Relaxed surfaces of TlCuO2 (Cmcm)

Miller indices refer to the conventional cell with roughly a = 4.0 Å, b = 12.0 Å, c = 5.4 Å. A slab's termination, or an adsorbate's site, needn't be the most stable one. Unless it was free, the lattice is the bulk crystal's, which may come from another functional.

A (130) slab (10 Cu, 20 O and 10 Tl atoms), relaxed in r2SCAN+rVV10 with the first 12 atoms held:
40
Lattice="5.3975 0 0 0 8.5383 0 0 0 27.1732" pbc="T T F"
O 2.739 7.14 11.572
O 5.357 7.14 11.572
O 0.04 2.92 12.801
O 2.659 2.92 12.801
Tl 1.349 0.675 13.303
Cu 4.048 3.825 13.557
Cu 1.349 3.897 13.617
Tl 4.048 7.046 13.87
O 2.739 4.802 14.372
O 5.357 4.802 14.372
O 0.04 0.581 15.601
O 2.659 0.581 15.601
Tl 1.349 5.978 7.476
O 0.043 7.972 7.719
O 2.655 7.972 7.719
Tl 4.048 3.782 8.105
Cu 4.048 0.481 8.218
Cu 1.349 0.557 8.256
O 2.738 1.625 8.796
O 5.358 1.625 8.796
O 0.025 5.383 9.849
O 2.674 5.383 9.849
Tl 1.349 3.187 10.476
Cu 4.048 6.25 10.676
Cu 1.349 6.293 10.741
Tl 4.048 1.005 11.19
Tl 1.349 6.717 15.983
Cu 4.048 1.429 16.432
Cu 1.349 1.472 16.497
Tl 4.048 4.535 16.697
O 2.724 2.339 17.324
O 5.373 2.339 17.324
O 0.039 6.096 18.377
O 2.66 6.096 18.377
Cu 4.048 7.165 18.918
Cu 1.349 7.241 18.955
Tl 1.349 3.939 19.068
O 2.742 8.288 19.454
O 5.354 8.288 19.454
Tl 4.048 1.744 19.698
